Relaxed structures: Pnma TiSi(210) on Im-3m W(100)

2 cells of TiSi(210) on 10 of W(100), with [001] along [03-1]; the film is strained by +2.6% and +0.1% in the plane and −0.2% along its normal. The learned potential PET-MAD placed the film on the substrate, for up to three pairs of terminations. DFT then relaxed up to 6 Å on each side of the interface, with the rest of the substrate held and the rest of the film rigid, and the same atoms of each slab alone.

The interface (40 Si, 40 Ti and 80 W atoms), relaxed in r2SCAN+rVV10:
160
Lattice="3.1589 9.4765 0 -9.4765 3.1589 0 0 0 38.4" pbc="T T F"
W -4.732 1.579 7.569
W -1.573 1.579 7.569
W -7.891 4.738 7.569
W -4.732 4.738 7.569
W -1.573 4.738 7.569
W -7.891 7.897 7.569
W -4.732 7.897 7.569
W -1.573 7.897 7.569
W 1.586 7.897 7.569
W -4.732 11.056 7.569
W -9.474 3.159 8.964
W -6.315 3.159 8.964
W -3.156 3.159 8.964
W 0.002 3.159 8.964
W -6.315 6.318 8.964
W -3.156 6.318 8.964
W 0.002 6.318 8.964
W -6.315 9.477 8.964
W -3.156 9.477 8.964
W 0.002 9.477 8.964
W -4.738 1.58 10.615
W -1.579 1.579 10.615
W -7.897 4.738 10.615
W -4.738 4.738 10.615
W -1.579 4.738 10.615
W 1.58 4.738 10.615
W -4.738 7.897 10.615
W -1.579 7.897 10.615
W 1.58 7.897 10.615
W -4.738 11.056 10.615
W 0 0 12.158
W -6.318 3.159 12.158
W -3.159 3.159 12.158
W 0 3.159 12.158
W -6.318 6.318 12.158
W -3.159 6.318 12.158
W 0 6.318 12.158
W -6.318 9.476 12.158
W -3.159 9.477 12.158
W 0 9.476 12.158
W -4.735 4.74 13.735
W -1.563 4.745 13.743
W -1.575 7.901 13.749
W -1.583 11.054 13.732
W -1.574 1.573 13.753
W -7.898 4.737 13.751
W 1.578 4.743 13.761
W -4.745 7.898 13.75
W 1.582 7.895 13.768
W -4.745 11.053 13.759
W -6.316 3.165 15.299
W -3.148 3.165 15.279
W 0.003 3.162 15.3
W -6.334 6.325 15.304
W -3.146 6.328 15.279
W 0.018 6.332 15.344
W -3.176 9.476 15.304
W -0.001 9.47 15.316
W -6.317 12.621 15.318
W -6.322 9.49 15.358
W -4.754 1.603 16.849
W -4.718 4.746 16.832
W -1.586 1.562 16.891
W -7.897 4.715 16.896
W -1.544 4.758 16.888
W -4.769 7.858 16.904
W -1.582 7.9 16.898
W -7.885 7.915 16.961
W 1.574 7.898 16.999
W -4.72 11.071 16.96
W -3.097 6.338 18.341
W 0.001 3.144 18.388
W -9.466 3.168 18.405
W -3.132 3.206 18.366
W -3.249 9.386 18.422
W -6.107 3.289 18.486
W -6.38 6.13 18.463
W -0.243 9.649 18.468
W -0.01 6.392 18.59
W -6.18 9.326 18.576
Si -1.621 1.709 19.777
Si 1.506 4.605 19.85
Si -4.009 4.969 20.084
Ti -1.445 4.393 20.233
Si -1.954 9.801 20.422
Ti -4.216 11.561 20.394
Ti -5.592 7.017 20.683
Ti 0.446 8.792 20.741
Ti -8.412 5.243 20.771
Si -4.319 9.09 20.824
Si 2.916 9.314 20.778
Ti -3.98 2.462 20.934
Si -6.059 4.259 20.928
Ti -2.386 7.253 20.913
Si 0.079 6.361 21.119
Ti -6.87 9.898 21.086
Si -1.345 5.332 22.68
Si -6.422 5.89 22.738
Si -4.793 10.631 22.717
Ti 1.217 4.576 22.783
Ti -3.957 5 22.754
Si 0.33 10.166 22.775
Ti -2.317 9.759 22.913
Ti 2.807 9.3 23.116
Ti -1.526 2.863 23.345
Ti -5.024 8.026 23.308
Ti -6.65 3.283 23.364
Si -8.575 5.129 23.428
Ti 0.079 7.598 23.397
Si -4.134 2.542 23.494
Si -2.538 7.263 23.488
Si -6.926 9.831 23.57
Si 0.47 3.626 25.117
Si -3.945 6.2 25.107
Si 2.039 8.33 25.226
Si -2.356 10.953 25.157
Ti -1.418 5.454 25.29
Ti -6.543 5.881 25.287
Ti 0.161 10.192 25.29
Ti -4.964 10.619 25.287
Ti 0.218 0.985 25.778
Ti -4.139 3.715 25.777
Ti 1.797 5.723 25.778
Ti -2.56 8.453 25.777
Si -1.666 2.823 25.923
Si -6.751 3.395 25.919
Si -0.086 7.561 25.923
Si -5.171 8.133 25.919
Si -2.109 4.511 27.537
Si -6.528 7.042 27.537
Si -0.53 9.249 27.537
Si -4.948 11.78 27.537
Ti 0.329 3.561 27.715
Ti -4.009 6.336 27.714
Ti 1.909 8.3 27.715
Ti -2.429 11.074 27.714
Ti -2.355 1.862 28.22
Ti -6.718 4.567 28.217
Ti -0.776 6.6 28.22
Ti -5.138 9.306 28.217
Si 0.133 1.045 28.308
Si -4.236 3.731 28.308
Si 1.713 5.783 28.308
Si -2.656 8.469 28.308
Ti -2.206 4.446 30.031
Ti -6.566 7.153 30.032
Ti -0.627 9.184 30.031
Ti -4.987 11.892 30.032
Si 0.4 4.819 30.163
Si -4.706 5.294 30.167
Si 1.979 9.557 30.163
Si -3.126 10.033 30.167
Ti 0.23 2.296 30.448
Ti -4.909 2.678 30.45
Ti 1.81 7.034 30.448
Ti -3.33 7.416 30.45
Si -2.444 1.983 30.865
Si -6.858 4.53 30.864
Si -0.865 6.721 30.865
Si -5.279 9.268 30.864

The strained slab of Pnma TiSi(210) alone (40 Si and 40 Ti atoms), relaxed in r2SCAN+rVV10:
80
Lattice="3.1589 9.4765 0 -9.4765 3.1589 0 0 0 24" pbc="T T F"
Si 1.314 4.433 6.682
Si -3.733 5.082 6.681
Si 2.894 9.171 6.682
Si -2.154 9.82 6.681
Ti -1.351 4.131 7.066
Ti -5.686 6.923 7.065
Ti 0.228 8.87 7.066
Ti -4.106 11.661 7.065
Si -1.522 1.619 7.34
Si -5.894 4.296 7.338
Si 0.058 6.357 7.34
Si -4.314 9.035 7.338
Ti -4.022 2.443 7.493
Ti -8.389 5.138 7.493
Ti -2.443 7.181 7.493
Ti -6.809 9.876 7.493
Si -1.273 5.402 9.204
Si -6.385 5.859 9.203
Si 0.307 10.141 9.204
Si -4.806 10.597 9.203
Ti 1.222 4.581 9.324
Ti -3.896 5.019 9.323
Ti 2.802 9.319 9.324
Ti -2.317 9.758 9.323
Ti -1.476 2.886 9.8
Ti -6.617 3.256 9.798
Ti 0.103 7.624 9.8
Ti -5.038 7.994 9.798
Si -4.093 2.547 9.998
Si -8.507 5.097 9.998
Si -2.514 7.285 9.998
Si -6.928 9.836 9.998
Si 0.511 3.631 11.611
Si -3.897 6.205 11.612
Si 2.09 8.37 11.611
Si -2.318 10.944 11.612
Ti -1.37 5.458 11.755
Ti -6.496 5.885 11.752
Ti 0.209 10.197 11.755
Ti -4.916 10.624 11.752
Ti 0.265 0.99 12.243
Ti -4.092 3.72 12.243
Ti 1.845 5.728 12.243
Ti -2.513 8.458 12.243
Si -1.618 2.827 12.388
Si -6.703 3.399 12.384
Si -0.039 7.566 12.388
Si -5.124 8.138 12.384
Si -2.062 4.515 14.002
Si -6.48 7.046 14.003
Si -0.483 9.254 14.002
Si -4.901 11.785 14.003
Ti 0.377 3.566 14.18
Ti -3.961 6.341 14.179
Ti 1.956 8.304 14.18
Ti -2.382 11.079 14.179
Ti -2.308 1.867 14.685
Ti -6.67 4.572 14.682
Ti -0.728 6.605 14.685
Ti -5.091 9.31 14.682
Si 0.181 1.049 14.773
Si -4.188 3.736 14.773
Si 1.76 5.788 14.773
Si -2.609 8.474 14.773
Ti -2.159 4.45 16.497
Ti -6.519 7.158 16.497
Ti -0.579 9.189 16.497
Ti -4.94 11.896 16.497
Si 0.447 4.824 16.629
Si -4.658 5.299 16.633
Si 2.027 9.562 16.629
Si -3.079 10.037 16.633
Ti 0.278 2.301 16.913
Ti -4.861 2.682 16.915
Ti 1.857 7.039 16.913
Ti -3.282 7.421 16.915
Si -2.396 1.988 17.331
Si -6.811 4.535 17.33
Si -0.817 6.726 17.331
Si -5.231 9.273 17.33
